Relaxed structures: amorphous SiO2/HfO2 with an oxide layer of 75% Sr and 25% Gd

Each slab has the added oxide between SiO2 below and HfO2 above. Learned potentials melted, quenched and relaxed it. DFT then relaxed only its middle, for up to 12 steps.

A slab (Gd2Hf24O105Si24Sr6), relaxed in r2SCAN:
161
Lattice="10.5 0 0 0 10.5 0 0 0 29" pbc="T T F"
O 0.076 7.246 5.021
O 2.615 6.814 5.196
O 7.717 6.801 5.55
O 3.907 4.44 5.601
O 5.443 2.107 5.687
O 6.523 4.466 5.738
O 1.752 9.341 5.662
O 3.986 0.092 5.847
O 5.176 6.732 5.839
Si 1.427 7.761 5.772
Si 9.23 7.217 5.95
Si 3.738 6.014 6.029
O 6.92 10.473 6.033
O 9.103 8.836 6.135
Si 5.208 3.607 6.164
Si 6.545 5.991 6.306
Si 5.449 0.635 6.367
Si 2.524 10.424 6.594
O 1.488 1.186 6.82
Si 8.323 10.082 6.803
O 9.348 0.839 7.005
O 10.342 3.313 7.034
O 9.539 5.99 6.994
O 1.266 7.563 7.389
Si 0.108 1.765 7.515
O 3.376 6.123 7.614
O 5.057 3.62 7.78
Si 10.142 4.735 7.814
O 5.37 0.556 7.986
O 6.45 5.825 7.956
O 2.964 9.984 8.113
O 7.96 9.428 8.23
O 1.083 5.178 8.425
Si 2.001 6.512 8.385
Si 5.653 4.68 8.844
Si 4.172 0.146 8.992
O 9.105 4.532 8.969
O 0.066 1.837 9.117
O 3.453 1.42 9.733
O 6.765 3.95 9.834
O 2.386 7.141 9.77
Si 8.353 9.271 9.824
O 4.528 5.149 9.907
O 9.488 10.36 10.118
Si 8.325 4.076 10.236
O 8.89 7.74 10.167
O 4.736 9.757 10.186
Si 10.031 1.317 10.667
O 2.543 3.546 10.844
O 8.913 2.683 10.854
O 7.157 9.524 10.93
Si 2.55 1.924 10.976
O 1.089 1.365 11.243
Si 3.719 4.601 11.197
O 0.482 6.43 11.332
Si 9.393 6.723 11.345
Si 2.019 7.03 11.336
O 8.555 5.281 11.351
Si 5.707 10.093 11.444
O 5.888 1.259 11.713
O 3.023 5.853 11.962
O 2.265 8.437 11.977
O 4.765 3.772 12.166
O 9.482 0.901 12.355
O 3.373 1.546 12.396
Si 4.866 2.178 12.665
O 9.088 7.368 12.801
O 5.153 9.451 12.793
Sr 7.853 2.582 13.104
Gd 2.696 9.448 13.772
Si 9.924 0.422 13.858
O 5.531 2.311 14.106
Si 9.947 7.891 14.136
Sr 6.886 8.446 14.104
O 1 0.454 14.21
O 1.028 7.858 14.233
O 9.318 9.419 14.181
O 9.072 1.453 14.807
O 9.33 7.006 15.312
Sr 4.639 4.625 15.53
O 3.459 8.409 15.529
O 5.983 6.8 15.815
Sr 0.687 2.428 15.89
O 6.12 9.66 15.928
Sr 1.359 6.34 16.303
Sr 7.083 1.223 16.532
O 2.527 3.971 16.463
O 6.543 3.926 16.616
Gd 7.986 5.785 16.559
O 9.58 4.104 16.695
Hf 4.966 8.329 16.745
O 3.688 7.214 18.019
O 8.341 7.483 18.078
O 0.847 2.466 18.249
O 4.205 9.808 18.237
O 8.427 10.367 18.183
O 0.858 7.651 18.26
O 4.402 4.699 18.359
O 0.934 5.021 18.434
O 0.957 10.143 18.392
O 5.304 1.978 18.526
Hf 2.54 3.756 18.513
Hf 6.218 3.749 18.578
O 7.93 5.002 18.618
O 7.864 2.49 18.693
Hf 9.655 3.684 18.719
Hf 9.692 8.865 18.692
Hf 2.528 8.786 18.81
Hf 4.469 0.675 19.742
O 2.854 2.07 19.663
O 6.024 7.33 19.656
Hf 1.021 1.076 19.831
Hf 4.362 6.236 19.819
Hf 8.143 0.88 19.881
Hf 7.819 6.517 19.904
Hf 0.859 6.316 19.97
O 9.811 2.134 20.142
O 9.654 7.51 20.23
O 6.286 0.015 20.34
O 2.654 4.886 20.302
O 2.625 7.446 20.275
O 6.102 4.846 20.363
O 9.774 4.925 20.366
O 2.675 10.139 20.36
O 9.729 10.112 20.37
O 0.957 0.839 22.004
O 4.447 0.839 22.003
O 7.954 0.835 22.001
O 0.96 6.087 21.985
O 4.443 6.087 21.986
O 7.953 6.081 21.983
O 0.955 3.557 22.197
O 4.455 3.558 22.197
O 7.955 3.552 22.187
O 0.958 8.811 22.187
O 4.453 8.812 22.187
O 7.955 8.807 22.18
Hf 2.705 4.675 22.475
Hf 6.206 4.669 22.47
Hf 9.705 4.668 22.47
Hf 2.705 9.93 22.484
Hf 6.205 9.925 22.479
Hf 9.707 9.924 22.48
Hf 0.955 2.087 23.591
Hf 4.455 2.088 23.59
Hf 7.955 2.086 23.587
Hf 0.957 7.335 23.571
Hf 4.453 7.336 23.572
Hf 7.955 7.333 23.566
O 2.704 6.042 23.95
O 6.203 6.04 23.937
O 9.706 6.037 23.938
O 2.704 0.792 23.966
O 6.205 0.789 23.957
O 9.705 0.787 23.959
O 2.705 3.237 24.01
O 6.208 3.234 24.009
O 9.701 3.233 24.008
O 2.705 8.484 24.003
O 6.207 8.48 23.998
O 9.704 8.478 23.996

A slab (Gd2Hf24O105Si24Sr6), relaxed in r2SCAN:
161
Lattice="10.5 0 0 0 10.5 0 0 0 29" pbc="T T F"
O 3.533 9.895 5.206
O 1.272 0.677 5.295
O 3.287 2.171 5.262
O 9.991 2.781 5.649
O 3.229 7.18 5.556
Si 2.821 0.724 5.809
O 2.45 4.68 5.773
O 5.011 3.895 5.95
O 9.232 0.253 5.998
Si 0.002 1.269 6.056
O 7.404 2.807 6.106
Si 3.462 3.5 6.169
Si 3.416 8.642 6.237
Si 2.376 6.126 6.467
Si 8.826 3.444 6.577
O 0.836 6.633 6.629
O 8.62 5.064 6.676
Si 6.089 3.212 6.953
O 1.993 8.897 7.033
O 7.237 9.408 7.124
O 4.726 8.61 7.17
Si 8.752 9.887 7.298
O 3.221 0.674 7.415
O 6.768 6.92 7.37
O 9.786 8.64 7.47
O 0.48 1.343 7.616
Si 0.744 7.982 7.559
O 5.498 1.942 7.775
O 3.233 3.182 7.768
Si 7.53 5.58 7.792
Si 6.188 8.374 7.788
O 6.457 4.384 8.005
O 3.021 6.167 7.982
O 9.069 2.975 8.119
Si 3.953 1.817 8.317
O 8.807 0.345 8.617
Si 9.789 1.639 8.676
O 1.029 7.489 9.097
O 8.19 5.724 9.221
Si 2.474 6.749 9.409
O 6.348 8.605 9.393
O 3.691 1.865 9.894
O 3.554 7.835 9.87
O 10.494 1.737 10.116
Sr 6.688 4.133 10.522
O 2.145 5.76 10.642
O 4.234 10.129 10.808
Sr 9.654 6.214 11.01
Si 6.818 8.575 10.971
Si 4.3 1.175 11.226
O 4.497 4.614 11.248
Si 3.98 8.609 11.221
O 5.827 1.782 11.269
Si 9.996 2.416 11.5
O 9.887 3.962 11.501
O 7.991 7.714 11.508
O 8.443 1.841 11.643
O 7.04 10.078 11.584
O 5.417 8.038 11.726
Si 3.092 5.004 11.799
Si 7.087 1.078 12.052
O 2.099 3.861 12.353
O 7.537 5.051 12.398
O 2.886 8.439 12.378
O 3.624 1.308 12.666
O 0.329 2.033 12.887
O 3.274 5.976 13.148
Sr 6.26 6.511 13.532
O 6.924 1.459 13.605
Si 1.294 3.209 13.577
Si 2.709 7.441 13.662
Sr 8.482 3.679 13.802
Si 3.309 1.167 14.28
O 1.243 7.445 14.256
O 0.394 4.143 14.54
O 2.494 2.6 14.566
O 2.327 0.022 14.729
O 3.723 7.838 14.889
O 4.746 1.097 15.058
Si 6.317 1.534 15.152
O 6.63 8.253 15.22
O 8.049 5.379 15.492
O 6.352 3.114 15.555
O 9.907 9.725 15.751
O 7.381 0.672 15.989
O 5.254 5.84 16.018
Gd 1.489 8.928 15.953
Sr 3.014 4.772 16.152
Hf 8.114 9.11 16.329
Hf 5.05 7.878 16.422
Sr 10.023 1.538 16.522
Gd 10.089 5.387 16.469
Hf 6.741 4.703 16.77
O 1.399 6.774 17.036
O 0.998 3.61 17.21
O 8.856 7.398 17.222
O 3.586 9.183 17.237
O 8.637 3.683 17.371
O 6.362 9.146 17.484
O 3.454 3.318 18.147
O 8.701 10.204 18.209
O 1.265 10.295 18.204
O 6.58 6.386 18.342
O 3.784 6.588 18.285
O 6.263 3.494 18.565
O 10.282 5.588 18.813
O 4.994 0.789 18.869
Hf 1.509 3.183 19.003
Hf 1.5 6.753 18.985
Hf 3.291 10.016 18.965
Hf 8.675 6.815 19.126
Hf 6.691 10.089 19.143
O 10.221 2.036 19.168
Hf 8.388 3.158 19.244
Hf 4.705 2.649 19.396
O 10.37 8.142 19.436
Hf 10.231 10.126 19.412
Hf 5.12 6.933 19.588
O 5.009 8.854 19.623
O 2.6 1.524 19.806
O 2.138 4.951 19.838
O 7.486 1.437 19.864
O 7.945 4.983 19.927
O 2.416 8.416 19.863
O 7.652 8.442 19.921
O 3.824 3.21 21.427
O 9.076 3.204 21.443
O 3.825 6.711 21.423
O 9.076 6.707 21.444
O 3.823 10.213 21.427
O 9.074 10.203 21.441
O 1.298 3.21 21.625
O 6.55 3.213 21.632
O 1.295 6.71 21.62
O 6.552 6.714 21.632
O 1.296 10.207 21.622
O 6.548 10.216 21.633
Hf 2.415 1.459 21.908
Hf 7.666 1.462 21.927
Hf 2.414 4.962 21.907
Hf 7.667 4.962 21.928
Hf 2.414 8.459 21.905
Hf 7.666 8.465 21.926
Hf 5.076 3.213 23.015
Hf 10.335 3.206 23.022
Hf 5.076 6.714 23.012
Hf 10.334 6.707 23.022
Hf 5.075 10.215 23.015
Hf 10.334 10.205 23.021
O 0.985 1.456 23.44
O 3.785 1.466 23.383
O 6.226 1.466 23.45
O 9.043 1.456 23.396
O 0.982 4.961 23.44
O 3.783 4.967 23.382
O 6.223 4.964 23.445
O 9.039 4.955 23.401
O 0.983 8.454 23.44
O 3.784 8.464 23.379
O 6.223 8.466 23.446
O 9.039 8.463 23.399

A slab (Gd2Hf24O105Si24Sr6), relaxed in r2SCAN:
161
Lattice="10.5 0 0 0 10.5 0 0 0 29" pbc="T T F"
O 6.418 1.572 5.239
O 4.098 6.416 5.24
O 6.151 4.342 5.265
O 1.29 6.825 5.284
O 8.534 3.008 5.412
O 9.166 7.465 5.384
O 7.341 9.453 5.545
O 0.769 2.7 5.811
Si 6.956 3.012 5.808
O 6.619 6.899 5.816
O 4.811 10.078 5.804
O 10.021 4.987 5.874
Si 5.498 5.743 5.872
Si 6.309 0.128 5.998
Si 10.364 6.546 6.014
Si 2.75 7.057 5.979
Si 7.791 7.989 6.099
Si 9.867 3.431 6.219
O 2.774 8.665 6.21
O 2.642 0.963 6.269
Si 3.431 10.082 6.633
Si 2.055 2.389 6.767
O 3.116 3.634 6.787
O 6.863 2.955 7.441
O 5.06 5.32 7.379
O 2.64 6.227 7.373
O 6.517 0.387 7.583
O 10.346 6.828 7.625
Si 3.524 4.917 7.732
O 8.091 8.083 7.706
O 9.66 3.035 7.794
O 3.594 10.123 8.239
O 1.585 2.335 8.325
Si 6.589 1.735 8.469
Si 9.029 7.041 8.545
O 8.13 5.674 8.719
O 4.649 7.552 8.912
Si 0.136 2.537 9.026
O 5.119 2.133 9.123
O 3.362 5.102 9.354
Si 4.265 9.092 9.363
O 5.763 5.151 9.687
O 7.443 1.213 9.757
Si 4.528 6.179 9.83
O 0.206 1.142 9.915
Si 7.267 5.415 10.082
O 9.455 7.455 10.065
O 5.631 9.677 10.051
O 10.448 3.651 10.187
O 3.01 8.842 10.32
O 3.026 1.158 10.408
Si 4.384 2.074 10.597
O 7.867 4.066 10.726
Si 6.591 0.257 10.843
Si 1.53 1.002 10.972
O 7.108 6.477 11.322
O 4.177 3.391 11.425
Si 9.361 3.936 11.401
O 4.48 6.686 11.373
O 1.182 7.276 11.442
O 5.471 1.236 11.535
Si 10.025 7.073 11.594
Si 2.063 8.627 11.58
O 1.122 9.989 11.556
O 9.882 5.422 11.859
O 7.616 10.351 11.99
O 1.22 1.982 12.172
Si 5.818 6.618 12.373
Gd 9.657 0.64 12.517
O 9.033 2.785 12.465
Sr 2.274 4.241 12.515
O 9.56 7.892 12.852
O 2.966 8.655 12.887
Sr 6.353 3.212 12.985
O 5.471 5.377 13.358
O 6.159 7.744 13.451
Si 3.36 8.79 14.444
Sr 6.887 9.802 14.446
O 0.286 4.004 14.488
O 9.565 0.198 14.587
O 3.385 3.208 14.594
O 4.31 10.074 14.665
O 6.076 1.687 14.81
O 3.977 7.381 14.964
O 7.454 5.166 15.242
Hf 5.888 6.345 15.248
Sr 9.547 6.536 15.281
O 1.989 8.868 15.33
Hf 4.183 1.519 15.362
O 1.936 1.207 15.614
Hf 1.616 3.343 15.643
Hf 0.499 10.23 15.867
O 6.865 7.852 16.133
Sr 8.642 3.287 16.226
O 1.831 5.196 16.514
O 10.208 8.488 16.732
Gd 2.787 7.232 16.899
O 4.909 6.035 17.096
O 4.42 1.897 17.252
O 0.507 3.022 17.298
O 10.32 0.588 17.473
O 9.724 5.341 17.615
O 4.501 8.814 17.677
Hf 6.414 7.989 18.081
Hf 1.11 4.787 18.41
O 7.905 3.353 18.55
O 1.775 8.626 18.514
O 7.937 9.145 18.521
Hf 10.061 8.828 18.704
O 2.751 5.926 18.802
O 6.961 6.175 18.78
Hf 0.732 1.738 18.921
O 2.304 3.193 19.004
O 2.427 0.611 19.1
Hf 3.937 2.026 19.15
Hf 4.671 5.552 19.064
Hf 8.585 5.052 19.201
Hf 3.465 9.298 19.293
Sr 7.638 1.07 19.44
O 10.106 7.083 19.648
O 4.993 0.285 19.713
O 5.028 3.677 19.695
O 10.35 3.714 19.737
O 4.931 7.44 19.723
O 10.192 0.177 19.801
O 3.681 1.946 21.363
O 8.931 1.946 21.366
O 3.681 5.448 21.363
O 8.931 5.447 21.365
O 3.682 8.946 21.362
O 8.932 8.944 21.364
O 0.959 1.943 21.565
O 6.21 1.945 21.561
O 0.959 5.443 21.563
O 6.21 5.444 21.56
O 0.96 8.944 21.562
O 6.21 8.946 21.559
Hf 5.099 0.196 21.847
Hf 10.349 0.191 21.85
Hf 5.098 3.696 21.846
Hf 5.098 7.195 21.845
Hf 10.347 3.692 21.851
Hf 10.347 7.192 21.85
Hf 2.435 1.943 22.95
Hf 2.435 5.442 22.95
Hf 2.436 8.941 22.949
Hf 7.683 8.944 22.949
Hf 7.684 1.944 22.95
Hf 7.684 5.444 22.95
O 3.732 0.194 23.319
O 8.981 0.193 23.323
O 3.73 3.695 23.318
O 8.98 3.696 23.324
O 3.731 7.195 23.321
O 8.98 7.195 23.325
O 1.29 0.192 23.375
O 6.539 0.196 23.372
O 1.29 3.693 23.378
O 6.539 3.696 23.373
O 1.291 7.193 23.375
O 6.54 7.195 23.372

A slab (Gd2Hf24O105Si24Sr6), relaxed in r2SCAN:
161
Lattice="10.5 0 0 0 10.5 0 0 0 29" pbc="T T F"
O 2.559 4.74 5.217
O 4.433 6.752 5.231
O 5.259 4.156 5.287
O 10.474 4.151 5.554
Si 4.066 5.213 5.665
O 2.59 8.597 5.663
O 5.133 9.379 5.727
O 5.955 1.586 5.771
O 10.284 9.016 5.942
O 7.864 3.404 5.965
Si 4.122 8.143 6.07
Si 6.244 3.152 6.151
Si 1.242 4.993 6.169
O 0.971 6.608 6.2
O 7.634 10.082 6.228
Si 6.064 0.06 6.385
Si 1.165 8.214 6.371
Si 9.262 3.897 6.629
Si 8.955 9.348 6.867
O 3.843 5.244 7.264
O 9.126 5.378 7.271
O 8.441 7.936 7.441
O 5.896 3.523 7.697
O 1.379 4.453 7.72
O 4.256 7.725 7.668
O 9.848 2.943 7.843
O 5.434 0.229 7.885
O 1.408 8.662 7.904
O 6.817 6.023 8.044
Si 8.358 6.497 8.121
O 9.446 10.3 8.081
Si 3.867 6.323 8.458
Si 0.545 3.571 8.818
Si 6.134 4.733 8.758
Si 5.885 1.051 9.169
O 2.635 6.705 9.367
Si 1.593 7.959 9.353
O 7.374 0.777 9.494
O 1.448 2.451 9.541
O 4.857 5.503 9.485
Si 8.933 0.202 9.643
O 8.552 6.381 9.705
O 0.225 7.293 9.714
O 10.438 4.611 9.836
O 6.96 3.932 9.888
O 4.821 1.803 10.018
O 9.725 1.479 10.182
Si 9.969 6.042 10.457
O 2.109 9.002 10.462
O 8.862 9.576 10.809
Si 0.628 1.923 10.861
Si 7.145 3.834 11.548
O 1.165 0.619 11.584
Si 4.593 2.119 11.693
O 0.64 3.111 11.947
Si 1.547 9.595 11.87
O 3.128 2.641 12.03
O 5.581 3.361 11.993
O 7.211 5.413 11.971
O 10.1 6.029 11.988
O 8.175 2.847 12.147
O 4.842 0.631 12.225
Sr 4.678 6.091 12.295
O 0.269 8.764 12.415
Si 9.114 9.132 12.433
O 4.974 8.424 12.625
O 8.296 7.775 12.832
Si 1.992 3.553 12.851
O 2.494 5.08 12.963
O 2.689 9.668 12.982
Si 4.36 9.805 13.105
Si 7.787 6.247 13.313
O 8.949 10.259 13.549
Sr 9.628 2.402 14.035
O 6.356 6.335 14.114
Sr 0.487 6.615 14.069
O 8.812 5.407 14.229
O 1.562 3.021 14.29
O 4.594 10.102 14.646
Gd 5.503 8.156 15.317
Sr 2.396 0.737 15.365
Sr 2.941 4.608 15.823
Gd 9.19 9.649 15.943
O 0.029 1.193 15.98
O 3.862 2.458 16.024
O 3.833 6.97 15.964
O 0.165 8.055 15.95
O 7.528 8.088 16.069
Sr 7.371 4.968 16.167
O 8.913 3.28 17.499
O 1.806 3.408 17.602
O 8.69 0.666 17.719
O 5.806 3.473 17.675
O 1.974 6.07 17.737
O 5.795 6.125 17.705
O 8.914 6.095 17.721
O 5.438 8.643 17.659
O 2.187 0.905 17.78
Hf 0.256 2.115 17.848
O 2.125 8.646 17.751
O 5.616 0.94 17.863
Hf 3.931 2.195 17.943
Hf 3.743 7.428 17.998
Hf 0.393 7.543 17.989
O 9.122 8.618 17.965
Hf 7.318 7.575 18.107
Hf 7.292 2.17 18.267
O 3.783 3.768 19.234
Hf 1.916 4.736 19.253
Hf 9.051 4.838 19.303
Hf 5.592 4.859 19.277
Hf 5.473 10.044 19.32
Hf 2.117 10.06 19.3
O 0.177 3.653 19.422
Hf 9.063 10.056 19.384
O 3.802 8.921 19.547
O 0.392 8.96 19.525
O 7.231 8.996 19.529
O 0.212 0.984 19.588
O 7.357 3.702 19.614
O 0.268 6.207 19.696
O 3.865 6.221 19.666
O 3.828 0.961 19.767
O 7.305 6.251 19.777
O 7.326 0.978 19.852
O 2.047 5.084 21.405
O 5.548 5.084 21.405
O 9.049 5.084 21.404
O 2.048 10.333 21.407
O 5.547 10.333 21.406
O 9.05 10.333 21.407
O 2.048 2.358 21.599
O 5.548 2.359 21.601
O 9.046 2.359 21.598
O 2.047 7.61 21.597
O 5.548 7.61 21.6
O 9.047 7.61 21.598
Hf 0.296 1.244 21.888
Hf 3.797 1.244 21.889
Hf 7.297 1.244 21.89
Hf 0.297 6.494 21.887
Hf 3.797 6.495 21.887
Hf 7.297 6.495 21.888
Hf 2.048 3.83 22.988
Hf 5.548 3.831 22.988
Hf 9.047 3.831 22.988
Hf 2.048 9.08 22.989
Hf 5.548 9.08 22.99
Hf 9.049 9.08 22.99
O 0.297 2.683 23.411
O 3.798 2.683 23.414
O 7.297 2.682 23.417
O 0.296 5.125 23.361
O 3.796 5.124 23.361
O 7.299 5.124 23.361
O 0.298 7.932 23.413
O 3.797 7.932 23.413
O 7.298 7.932 23.415
O 0.298 10.375 23.364
O 3.797 10.374 23.365
O 7.297 10.373 23.364

A slab (Gd2Hf24O105Si24Sr6), relaxed in r2SCAN:
161
Lattice="10.5 0 0 0 10.5 0 0 0 29" pbc="T T F"
O 8.712 0.802 5.2
O 0.924 1.578 5.314
O 3.571 0.845 5.367
O 9.361 3.34 5.442
O 3.072 6.178 5.356
O 2.744 3.464 5.456
O 8.337 8.736 5.641
O 6.132 10.405 5.598
Si 9.87 1.815 5.779
O 0.664 5.128 5.763
O 4.128 8.732 5.826
Si 2.43 1.911 5.884
O 8.807 6.131 5.851
Si 7.721 10.218 5.943
Si 2.249 4.91 6.004
Si 4.583 10.281 6.125
Si 9.651 4.77 6.186
Si 3.612 7.319 6.412
Si 8.448 7.494 6.682
O 4.711 6.505 7.29
O 9.931 1.533 7.383
O 7.008 7.413 7.375
O 2.352 7.602 7.421
O 2.51 1.845 7.511
O 2.392 4.998 7.629
O 7.852 10.403 7.556
O 4.439 0.126 7.728
O 9.295 4.494 7.758
O 9.434 7.773 7.959
O 7.606 2.42 8.052
O 6.715 4.896 8.14
Si 8.604 1.15 8.237
Si 6.062 6.389 8.15
Si 3.667 1.329 8.529
Si 7.96 3.932 8.511
Si 2.115 6.365 8.46
O 4.771 2.489 8.905
O 0.64 6.311 9.204
Si 9.888 7.376 9.424
O 3.17 6.455 9.679
O 6.09 6.779 9.738
O 2.801 0.802 9.778
O 8.941 0.943 9.779
O 8.366 3.948 10.084
O 8.684 6.593 10.183
O 10.343 8.559 10.396
Si 5.059 2.262 10.521
O 5.378 0.677 10.732
O 4.386 8.667 10.717
Si 7.217 6.779 10.92
Si 3.501 7.295 11.067
O 6.187 3.124 11.213
Sr 0.092 4.58 11.211
Si 2.51 1.422 11.262
O 3.681 2.642 11.366
O 1.102 2.095 11.484
Si 7.529 3.937 11.498
O 2.115 8.003 11.476
Si 4.59 10.002 11.566
Gd 9.574 0.79 11.882
O 7.136 5.453 11.862
O 7.15 8.057 11.86
Si 0.619 8.388 11.88
O 4.082 6.301 12.149
O 3.239 0.256 12.195
O 8.585 3.302 12.516
O 0.456 9.814 12.541
O 0.05 7.104 12.689
O 5.452 9.713 12.909
O 8.039 10.184 13.124
Sr 3.144 4.423 13.241
Si 6.949 9 13.198
O 0.373 4.627 13.517
O 10.154 1.699 13.901
Hf 9.351 3.575 14.525
Sr 4.386 0.788 14.559
Hf 0.635 6.501 14.602
O 6.874 8.307 14.634
O 2.36 2.218 14.675
O 2.4 7.508 14.678
Si 0.883 1.569 14.951
O 4.46 3.839 15.156
O 7.724 3.063 15.331
O 1.943 5.157 15.543
Sr 4.786 6.992 15.538
O 0.083 8.118 15.544
O 0.991 0.11 15.592
O 9.367 5.418 15.619
Sr 8.914 9.814 15.577
O 4.034 9.29 15.811
O 0.252 2.714 16.002
Hf 1.956 8.87 16.105
Hf 2.727 3.642 16.321
O 5.33 1.114 16.683
Gd 6.106 3.199 16.847
Si 8.89 5.593 17.175
O 8.966 0.911 17.58
Hf 4.777 9.899 17.649
O 7.338 5.375 17.717
O 9.383 7.04 17.719
O 1.84 7.685 17.683
O 2.858 10.426 17.728
O 4.065 4.166 17.751
O 4.713 7.805 17.943
Hf 10.317 2.371 18.042
O 9.469 4.247 17.978
O 1.642 3.395 18.086
O 6.632 9.921 18.613
O 6.784 2.75 18.951
O 0.68 1.099 19.155
Hf 8.141 0.426 19.334
Hf 0.114 7.358 19.323
Hf 3.114 7.538 19.302
Sr 6.957 7.558 19.314
Hf 2.937 4.131 19.442
Hf 8.041 4.084 19.507
O 1.523 5.989 19.539
Hf 2.298 0.245 19.613
O 1.395 8.905 19.785
O 3.481 2.245 19.944
O 9.172 2.425 19.883
O 9.088 9.255 19.87
O 3.997 9.368 19.905
O 4.08 5.825 19.965
O 9.106 5.923 20.032
O 2.658 0.561 21.592
O 7.91 0.555 21.59
O 2.659 4.049 21.583
O 7.913 4.067 21.582
O 2.664 7.538 21.588
O 7.916 7.566 21.581
O 5.182 0.559 21.786
O 10.436 0.557 21.797
O 5.187 4.058 21.77
O 10.435 4.06 21.784
O 5.189 7.554 21.772
O 10.443 7.561 21.781
Hf 4.066 2.309 22.072
Hf 9.324 2.31 22.075
Hf 4.067 5.804 22.066
Hf 9.323 5.812 22.068
Hf 4.075 9.303 22.07
Hf 9.323 9.307 22.079
Hf 1.408 0.556 23.18
Hf 6.655 0.559 23.171
Hf 1.407 4.056 23.171
Hf 6.652 4.062 23.163
Hf 1.407 7.552 23.173
Hf 6.657 7.557 23.163
O 2.697 2.309 23.548
O 7.943 2.316 23.537
O 2.697 5.795 23.543
O 7.944 5.816 23.533
O 2.699 9.299 23.537
O 7.947 9.308 23.546
O 0.256 2.31 23.605
O 5.504 2.315 23.596
O 0.254 5.81 23.601
O 5.502 5.809 23.592
O 0.258 9.302 23.61
O 5.508 9.305 23.594

A slab (Gd2Hf24O105Si24Sr6), relaxed in r2SCAN:
161
Lattice="10.5 0 0 0 10.5 0 0 0 29" pbc="T T F"
O 4.519 5.859 5.098
O 6.736 7.377 5.237
O 4.384 8.617 5.2
O 4.951 3.143 5.433
O 5.227 0.574 5.635
O 8.844 5.83 5.576
Si 5.155 7.275 5.621
O 8.979 3.137 5.774
O 2.621 10.382 5.887
O 0.638 4.596 6.032
Si 4.517 4.554 6.089
Si 4.161 9.939 6.106
Si 8.043 7.101 6.172
O 9.036 8.365 6.234
O 8.569 0.456 6.281
O 1.422 2.11 6.342
Si 9.541 4.578 6.291
Si 5.426 1.963 6.45
Si 8.461 1.982 6.796
O 3.075 4.313 6.783
Si 1.598 0.597 6.923
Si 1.624 3.633 6.896
O 6.899 2.22 7.015
Si 9.264 9.726 7.071
O 0.322 10.137 7.115
O 5.689 4.797 7.196
O 5.017 7.252 7.248
O 7.51 6.721 7.67
O 4.37 9.854 7.746
O 4.508 1.939 7.804
O 9.303 4.631 7.925
Si 6.006 6.187 7.968
O 9.339 2.092 8.178
O 2.257 0.732 8.401
O 1.1 3.578 8.449
O 8.564 9.489 8.538
Si 3.866 0.668 8.587
Si 10.008 3.449 8.81
O 5.633 6.269 9.502
Si 9.242 9.554 10.063
O 10.02 0.486 10.247
O 4.071 0.554 10.181
O 10.264 8.341 10.326
O 10.006 3.124 10.42
O 1.839 1.988 10.723
Si 0.246 1.733 10.962
O 7.671 5.795 11.146
Si 6.134 6.182 11.06
O 8.077 9.373 11.216
Si 3.224 1.373 11.327
O 5.088 5.011 11.607
Gd 9.289 6.999 11.735
O 4.196 2.544 11.823
Sr 3.037 7.04 11.781
O 5.72 7.565 11.833
O 6.878 2.928 12.13
Si 5.444 3.513 12.261
O 2.664 0.305 12.48
O 0.182 1.335 12.578
O 0.618 6.363 12.791
Hf 7.014 9.024 12.937
O 2.634 5.075 13.445
Si 1.515 0.972 13.496
O 0.058 3.83 13.563
O 8.448 7.936 13.573
Si 0.932 5.104 13.792
Sr 8.491 2.569 13.867
O 5.136 3.917 13.852
O 2.37 2.274 13.986
O 2.755 7.959 13.954
O 7.09 0.122 14.073
O 5.364 8.669 14.263
Si 3.925 4.813 14.384
O 1.051 0.163 14.802
Si 4.067 7.894 14.843
Sr 0.391 8.141 14.859
O 4.475 6.236 15.004
Si 3.066 2.367 15.438
O 0.785 5.566 15.384
O 8.471 4.486 15.511
O 3.387 3.982 15.685
O 4.383 1.546 15.77
Gd 5.71 10.346 15.813
O 9.666 9.722 16.28
O 3.887 8.431 16.363
O 1.966 2.12 16.591
Sr 6.821 5.693 16.589
O 9.76 2.245 16.695
Hf 9.948 4.385 16.719
O 7.05 8.557 16.671
Hf 0.558 0.726 16.853
Sr 2.665 5.993 16.978
Si 8.329 9.516 17.099
O 7.646 0.501 17.25
O 1.256 8.155 17.231
O 9.427 6.073 17.793
O 5.028 4.771 18.07
O 1.317 4.418 18.15
O 1.987 10.447 18.174
Sr 3.53 2.947 18.298
O 8.402 3.784 18.287
O 4.984 9.932 18.302
Hf 3.085 8.679 18.373
O 8.623 8.818 18.528
Hf 8.447 1.832 18.619
Hf 6.4 8.339 18.729
Hf 10.46 7.779 18.761
O 10.307 1.069 18.946
O 4.651 7.32 18.86
O 7.054 6.486 19.161
O 2.02 6.972 19.164
O 6.699 1.504 19.535
Hf 8.605 5.153 19.795
Hf 5.212 5.487 19.837
O 3.351 1.37 20.004
Hf 1.391 5.211 19.97
Hf 1.529 0.364 20.105
Hf 5.143 0.43 20.142
O 10.2 6.407 20.182
O 0.298 9.193 20.164
O 10.249 3.918 20.336
O 3.349 4.507 20.278
O 3.207 9.379 20.282
O 6.796 4.329 20.401
O 6.535 9.313 20.352
O 1.565 2.216 21.925
O 5.057 2.214 21.926
O 8.552 2.214 21.927
O 1.561 7.473 21.9
O 5.054 7.468 21.904
O 8.553 7.469 21.901
O 1.561 4.743 22.11
O 5.057 4.741 22.12
O 8.557 4.74 22.116
O 1.564 10 22.098
O 5.066 9.998 22.101
O 8.561 9.998 22.099
Hf 3.308 3.625 22.412
Hf 6.806 3.627 22.413
Hf 10.31 3.628 22.408
Hf 3.313 8.88 22.38
Hf 6.812 8.88 22.383
Hf 10.312 8.883 22.379
Hf 1.564 0.959 23.503
Hf 5.064 0.959 23.505
Hf 8.562 0.958 23.504
Hf 1.56 6.221 23.489
Hf 5.057 6.221 23.496
Hf 8.559 6.221 23.491
O 3.311 2.253 23.887
O 6.806 2.255 23.888
O 10.311 2.254 23.878
O 3.305 5.071 23.933
O 6.809 5.073 23.931
O 10.311 5.073 23.925
O 3.306 7.513 23.858
O 6.806 7.513 23.859
O 10.308 7.513 23.85
O 3.315 10.309 23.917
O 6.816 10.31 23.922
O 10.313 10.31 23.917
